Relaxed structures from a DFT study of MoF6 adsorbed on TiN(111), with a full layer of NH in the places of the next N

They can include metastable forms and reference structures, such as a clean host or a free molecule. Learned potentials proposed many of the starting structures, and made any amorphous part.

A slab (F6H12MoN48O12Ti48), relaxed in r2SCAN+rVV10 with the first 48 atoms held:
127
Lattice="10.3475 0 0 -5.1737 8.9612 0 0 0 31" pbc="T T F"
O 1.725 0 5
O 6.898 0 5
O -0.862 1.494 5
O 4.311 1.494 5
O 1.725 2.987 5
O 6.898 2.987 5
O -0.862 4.481 5
O 4.311 4.481 5
O -3.449 5.974 5
O 1.725 5.974 5
O -0.862 7.468 5
O 4.311 7.468 5
Ti 3.449 0 5.95
Ti 8.623 0 5.95
Ti 0.862 1.494 5.95
Ti 6.036 1.494 5.95
Ti -1.725 2.987 5.95
Ti 3.449 2.987 5.95
Ti 0.862 4.481 5.95
Ti 6.036 4.481 5.95
Ti -1.725 5.974 5.95
Ti 3.449 5.974 5.95
Ti -4.311 7.468 5.95
Ti 0.862 7.468 5.95
N 0 0 7.17
N 5.174 0 7.17
N 2.587 1.494 7.17
N 7.761 1.494 7.17
N 0 2.987 7.17
N 5.174 2.987 7.17
N -2.587 4.481 7.17
N 2.587 4.481 7.17
N 0 5.974 7.17
N 5.174 5.974 7.17
N -2.587 7.468 7.17
N 2.587 7.468 7.17
Ti 1.725 0 8.389
Ti 6.898 0 8.389
Ti -0.862 1.494 8.389
Ti 4.311 1.494 8.389
Ti 1.725 2.987 8.389
Ti 6.898 2.987 8.389
Ti -0.862 4.481 8.389
Ti 4.311 4.481 8.389
Ti -3.449 5.974 8.389
Ti 1.725 5.974 8.389
Ti -0.862 7.468 8.389
Ti 4.311 7.468 8.389
N 3.451 0.002 9.609
N 8.621 0.001 9.609
N 0.863 1.496 9.609
N 6.036 1.494 9.612
N -1.724 2.987 9.611
N 3.45 2.989 9.611
N 0.862 4.481 9.611
N 6.037 4.479 9.61
N -1.723 5.973 9.61
N 3.448 5.974 9.61
N -4.311 7.468 9.606
N 0.862 7.468 9.611
Ti 0.001 0.001 10.821
Ti 5.174 0.001 10.834
Ti 2.59 1.498 10.83
Ti 7.762 1.495 10.835
Ti 0.001 2.988 10.834
Ti 5.174 2.989 10.834
Ti -2.584 4.478 10.831
Ti 2.588 4.482 10.834
Ti 0.001 5.976 10.835
Ti 5.175 5.976 10.821
Ti -2.586 7.469 10.821
Ti 2.584 7.469 10.831
N 1.725 0.001 12.039
N -0.863 1.495 12.05
N -3.449 5.975 12.039
N -0.861 7.469 12.05
N 4.312 7.468 12.039
N 6.898 0 12.054
N 4.311 1.495 12.054
N 1.726 2.987 12.054
N 6.9 2.988 12.054
N -0.863 4.48 12.054
N 4.311 4.48 12.05
N 1.725 5.976 12.054
Ti 8.631 0.009 13.289
Ti 0.859 1.496 13.288
Ti 6.039 1.498 13.295
Ti -1.729 3.005 13.308
Ti 3.444 2.979 13.307
Ti 0.865 4.486 13.295
Ti 6.033 4.488 13.29
Ti -1.721 5.986 13.288
Ti 3.457 5.975 13.288
Ti -4.309 7.472 13.276
Ti 0.88 7.473 13.308
Ti -1.721 8.959 13.29
N 0.001 0 14.332
N 5.176 5.977 14.333
N -2.588 7.469 14.332
N 5.175 0 14.353
N 2.583 1.487 14.351
N 7.762 1.496 14.353
N -0.001 2.988 14.353
N 5.173 2.989 14.353
N -2.59 4.49 14.352
N 2.588 4.481 14.353
N 0.001 5.976 14.353
N 2.596 7.469 14.352
H 5.206 6.04 15.349
H -2.67 7.456 15.347
H 5.213 8.887 15.347
H 2.519 1.377 15.361
H 7.776 1.467 15.368
H 0.006 2.953 15.368
H 5.177 3.006 15.368
H 2.602 4.494 15.368
H 7.694 4.586 15.363
H -0.032 5.974 15.368
H 2.711 7.461 15.363
H -0.031 8.95 15.368
F -3.53 6.169 16.925
F 4.527 7.452 16.926
F -3.564 8.793 16.925
Mo -4.304 7.471 18.083
F 5.287 6.119 19.09
F -2.755 7.491 19.09
F 5.251 8.801 19.092

A slab (F6H12MoN48O12Ti48, net moment 1 μB), relaxed in r2SCAN+rVV10 with the first 48 atoms held:
127
Lattice="10.3475 0 0 -5.1737 8.9612 0 0 0 31" pbc="T T F"
O 1.725 0 5
O 6.898 0 5
O -0.862 1.494 5
O 4.311 1.494 5
O 1.725 2.987 5
O 6.898 2.987 5
O -0.862 4.481 5
O 4.311 4.481 5
O -3.449 5.974 5
O 1.725 5.974 5
O -0.862 7.468 5
O 4.311 7.468 5
Ti 3.449 0 5.95
Ti 8.623 0 5.95
Ti 0.862 1.494 5.95
Ti 6.036 1.494 5.95
Ti -1.725 2.987 5.95
Ti 3.449 2.987 5.95
Ti 0.862 4.481 5.95
Ti 6.036 4.481 5.95
Ti -1.725 5.974 5.95
Ti 3.449 5.974 5.95
Ti -4.311 7.468 5.95
Ti 0.862 7.468 5.95
N 0 0 7.17
N 5.174 0 7.17
N 2.587 1.494 7.17
N 7.761 1.494 7.17
N 0 2.987 7.17
N 5.174 2.987 7.17
N -2.587 4.481 7.17
N 2.587 4.481 7.17
N 0 5.974 7.17
N 5.174 5.974 7.17
N -2.587 7.468 7.17
N 2.587 7.468 7.17
Ti 1.725 0 8.389
Ti 6.898 0 8.389
Ti -0.862 1.494 8.389
Ti 4.311 1.494 8.389
Ti 1.725 2.987 8.389
Ti 6.898 2.987 8.389
Ti -0.862 4.481 8.389
Ti 4.311 4.481 8.389
Ti -3.449 5.974 8.389
Ti 1.725 5.974 8.389
Ti -0.862 7.468 8.389
Ti 4.311 7.468 8.389
N 3.451 0.003 9.609
N 8.621 0.001 9.609
N 0.863 1.497 9.609
N 6.036 1.494 9.612
N -1.724 2.987 9.611
N 3.45 2.989 9.611
N 0.863 4.481 9.612
N 6.037 4.479 9.609
N -1.722 5.973 9.609
N 3.447 5.974 9.61
N -4.311 7.469 9.605
N 0.862 7.468 9.611
Ti 0.001 0.001 10.817
Ti 5.174 0.001 10.835
Ti 2.59 1.499 10.829
Ti 7.762 1.495 10.835
Ti 0.001 2.988 10.834
Ti 5.175 2.99 10.834
Ti -2.583 4.478 10.829
Ti 2.589 4.483 10.834
Ti 0 5.976 10.835
Ti 5.175 5.976 10.817
Ti -2.586 7.469 10.817
Ti 2.583 7.469 10.831
N 1.725 0.001 12.036
N -0.862 1.496 12.049
N -3.449 5.975 12.034
N -0.86 7.469 12.05
N 4.312 7.468 12.037
N 6.898 0 12.055
N 4.311 1.495 12.055
N 1.726 2.988 12.054
N 6.9 2.989 12.054
N -0.863 4.481 12.054
N 4.311 4.481 12.05
N 1.725 5.976 12.055
Ti 8.632 0.012 13.289
Ti 0.857 1.497 13.29
Ti 6.039 1.498 13.297
Ti -1.731 3.01 13.314
Ti 3.443 2.976 13.312
Ti 0.866 4.487 13.297
Ti 6.032 4.488 13.287
Ti -1.72 5.987 13.287
Ti 3.46 5.975 13.293
Ti -4.309 7.474 13.273
Ti 0.884 7.473 13.313
Ti -1.722 8.957 13.292
N 0.001 0.001 14.325
N 5.176 5.978 14.328
N -2.588 7.468 14.327
N 5.175 0 14.353
N 2.582 1.486 14.351
N 7.762 1.497 14.352
N -0.001 2.989 14.353
N 5.173 2.989 14.352
N -2.592 4.493 14.351
N 2.589 4.481 14.353
N 0.002 5.977 14.352
N 2.599 7.47 14.352
H 5.25 6.05 15.343
H -2.698 7.437 15.341
H 5.217 8.868 15.34
H 2.504 1.354 15.358
H 7.78 1.464 15.368
H 0.007 2.951 15.368
H 5.183 3.015 15.368
H 2.606 4.497 15.369
H 7.673 4.622 15.359
H -0.04 5.975 15.367
H 2.741 7.467 15.361
H -0.036 8.949 15.368
F -3.542 6.145 16.826
F 4.536 7.53 16.853
F -3.575 8.803 16.85
Mo -4.296 7.472 18.033
F 5.163 6.125 18.922
F -2.683 7.55 18.92
F -5.034 8.768 19.155

A slab (F6H12MoN48O12Ti48, net moment 0.8 μB), relaxed in rev-vdW-DF2 with the first 48 atoms held:
127
Lattice="10.362 0 0 -5.181 8.9737 0 0 0 31.0434" pbc="T T F"
O 1.727 0 5.007
O 6.908 0 5.007
O -0.863 1.496 5.007
O 4.317 1.496 5.007
O 1.727 2.991 5.007
O 6.908 2.991 5.007
O -0.863 4.487 5.007
O 4.317 4.487 5.007
O -3.454 5.982 5.007
O 1.727 5.982 5.007
O -0.863 7.479 5.007
O 4.317 7.479 5.007
Ti 3.454 0 5.958
Ti 8.635 0 5.958
Ti 0.863 1.496 5.958
Ti 6.045 1.496 5.958
Ti -1.727 2.991 5.958
Ti 3.454 2.991 5.958
Ti 0.863 4.487 5.958
Ti 6.045 4.487 5.958
Ti -1.727 5.982 5.958
Ti 3.454 5.982 5.958
Ti -4.317 7.479 5.958
Ti 0.863 7.479 5.958
N 0 0 7.18
N 5.181 0 7.18
N 2.591 1.496 7.18
N 7.772 1.496 7.18
N 0 2.991 7.18
N 5.181 2.991 7.18
N -2.591 4.487 7.18
N 2.591 4.487 7.18
N 0 5.982 7.18
N 5.181 5.982 7.18
N -2.591 7.479 7.18
N 2.591 7.479 7.18
Ti 1.727 0 8.401
Ti 6.908 0 8.401
Ti -0.863 1.496 8.401
Ti 4.317 1.496 8.401
Ti 1.727 2.991 8.401
Ti 6.908 2.991 8.401
Ti -0.863 4.487 8.401
Ti 4.317 4.487 8.401
Ti -3.454 5.982 8.401
Ti 1.727 5.982 8.401
Ti -0.863 7.479 8.401
Ti 4.317 7.479 8.401
N 3.456 0.002 9.622
N 8.633 0.001 9.622
N 0.865 1.498 9.622
N 6.045 1.496 9.625
N -1.726 2.991 9.624
N 3.455 2.993 9.624
N 0.864 4.487 9.624
N 6.045 4.486 9.622
N -1.725 5.982 9.622
N 3.453 5.983 9.623
N -4.317 7.479 9.619
N 0.863 7.479 9.624
Ti 0.001 0.002 10.836
Ti 2.594 1.501 10.846
Ti 0.001 2.993 10.85
Ti 5.182 2.994 10.85
Ti -2.588 4.485 10.846
Ti 2.592 4.489 10.849
Ti 0.001 5.984 10.85
Ti 5.182 5.984 10.836
Ti -2.589 7.48 10.836
Ti 2.588 7.48 10.846
Ti 5.181 0.002 10.85
Ti 7.773 1.497 10.85
N 1.728 0.001 12.054
N 6.908 0 12.07
N -0.864 1.498 12.066
N 4.317 1.497 12.07
N 1.729 2.992 12.069
N 6.909 2.993 12.07
N -0.864 4.487 12.07
N 4.317 4.486 12.066
N -3.454 5.983 12.055
N 1.727 5.984 12.07
N -0.861 7.48 12.066
N 4.318 7.479 12.054
Ti 8.643 0.008 13.304
Ti 0.859 1.497 13.3
Ti 6.047 1.5 13.31
Ti -1.732 3.008 13.323
Ti 3.449 2.982 13.323
Ti 0.866 4.491 13.312
Ti 6.041 4.494 13.305
Ti -1.724 5.993 13.3
Ti 3.462 5.982 13.301
Ti -4.316 7.482 13.288
Ti 0.881 7.482 13.323
Ti -1.725 8.97 13.306
N 5.182 0 14.379
N 2.586 1.489 14.377
N 7.773 1.498 14.379
N 0 2.992 14.379
N 5.18 2.993 14.379
N -2.594 4.496 14.378
N 2.592 4.487 14.379
N 0.001 5.985 14.379
N 5.183 5.985 14.358
N -2.592 7.48 14.358
N 2.6 7.479 14.377
N -5.18 8.973 14.357
H 2.518 1.381 15.396
H 7.788 1.47 15.404
H 0.008 2.956 15.403
H 5.185 3.011 15.404
H 2.607 4.504 15.403
H 7.708 4.595 15.398
H -0.032 5.983 15.403
H 5.206 6.057 15.383
H -2.676 7.451 15.382
H 2.717 7.471 15.397
H -5.13 8.907 15.381
H -0.03 8.963 15.404
F -3.5 6.212 16.986
F 4.512 7.432 16.99
F -3.622 8.857 16.993
Mo -4.324 7.497 18.157
F 5.321 6.108 19.166
F -2.764 7.566 19.17
F 5.197 8.807 19.177

A slab (F6H12MoN48O12Ti48, net moment 0.9 μB), relaxed in vdW-DF2 with the first 48 atoms held:
127
Lattice="10.6041 0 0 -5.3021 9.1834 0 0 0 31.7688" pbc="T T F"
O 1.768 0 5.124
O 7.069 0 5.124
O -0.883 1.531 5.124
O 4.418 1.531 5.124
O 1.768 3.061 5.124
O 7.069 3.061 5.124
O -0.883 4.592 5.124
O 4.418 4.592 5.124
O -3.535 6.122 5.124
O 1.768 6.122 5.124
O -0.883 7.653 5.124
O 4.418 7.653 5.124
Ti 3.534 0 6.098
Ti 8.837 0 6.098
Ti 0.883 1.531 6.098
Ti 6.186 1.531 6.098
Ti -1.768 3.061 6.098
Ti 3.534 3.061 6.098
Ti 0.883 4.592 6.098
Ti 6.186 4.592 6.098
Ti -1.768 6.122 6.098
Ti 3.534 6.122 6.098
Ti -4.418 7.653 6.098
Ti 0.883 7.653 6.098
N 0 0 7.348
N 5.302 0 7.348
N 2.651 1.531 7.348
N 7.953 1.531 7.348
N 0 3.061 7.348
N 5.302 3.061 7.348
N -2.651 4.592 7.348
N 2.651 4.592 7.348
N 0 6.122 7.348
N 5.302 6.122 7.348
N -2.651 7.653 7.348
N 2.651 7.653 7.348
Ti 1.768 0 8.597
Ti 7.069 0 8.597
Ti -0.883 1.531 8.597
Ti 4.418 1.531 8.597
Ti 1.768 3.061 8.597
Ti 7.069 3.061 8.597
Ti -0.883 4.592 8.597
Ti 4.418 4.592 8.597
Ti -3.535 6.122 8.597
Ti 1.768 6.122 8.597
Ti -0.883 7.653 8.597
Ti 4.418 7.653 8.597
N 3.537 0.003 9.846
N 8.835 0.001 9.846
N 0.885 1.534 9.846
N 6.186 1.531 9.849
N -1.766 3.061 9.848
N 3.535 3.063 9.848
N 0.884 4.592 9.849
N 6.186 4.59 9.846
N -1.765 6.121 9.846
N 3.533 6.122 9.847
N -4.418 7.654 9.842
N 0.883 7.654 9.848
Ti 0.002 0.001 11.085
Ti 5.302 0.001 11.103
Ti 2.654 1.537 11.099
Ti 7.955 1.533 11.103
Ti 0 3.062 11.103
Ti 5.302 3.064 11.102
Ti -2.647 4.589 11.098
Ti 2.653 4.593 11.103
Ti 0 6.125 11.103
Ti 5.303 6.125 11.085
Ti -2.651 7.655 11.085
Ti 2.647 7.654 11.1
N 1.768 0.001 12.33
N 7.069 -0.001 12.349
N -0.884 1.532 12.343
N 4.418 1.532 12.349
N 1.769 3.062 12.349
N 7.071 3.062 12.349
N -0.884 4.591 12.349
N 4.418 4.592 12.344
N -3.535 6.123 12.329
N 1.767 6.124 12.35
N -0.883 7.654 12.344
N 4.419 7.653 12.33
Ti 8.845 0.011 13.619
Ti 0.877 1.533 13.62
Ti 6.188 1.535 13.627
Ti 3.528 3.048 13.645
Ti -1.775 3.084 13.646
Ti 0.887 4.597 13.627
Ti 6.18 4.599 13.617
Ti -1.763 6.135 13.618
Ti 3.545 6.121 13.622
Ti -4.416 7.658 13.602
Ti 0.906 7.657 13.645
Ti -1.764 9.178 13.621
N 0.001 0 14.663
N 2.646 1.522 14.69
N 7.955 1.533 14.693
N -0.001 3.061 14.693
N 5.301 3.063 14.692
N -2.656 4.603 14.69
N 2.653 4.591 14.693
N 0.001 6.125 14.692
N 5.304 6.126 14.665
N -2.653 7.653 14.664
N 2.662 7.654 14.691
N 0 9.182 14.693
H 2.584 1.418 15.705
H 7.969 1.506 15.713
H 0.009 3.033 15.713
H 5.312 3.086 15.712
H 2.667 4.609 15.713
H 7.884 4.706 15.706
H -0.032 6.123 15.712
H 5.355 6.182 15.685
H -2.734 7.636 15.683
H 2.777 7.653 15.707
H 5.335 9.115 15.683
H -0.029 9.177 15.713
F -3.64 6.306 17.275
F 4.63 7.694 17.293
F -3.651 9.021 17.291
Mo -4.417 7.666 18.484
F 5.337 6.292 19.458
F -2.8 7.704 19.457
F -5.189 9.017 19.58
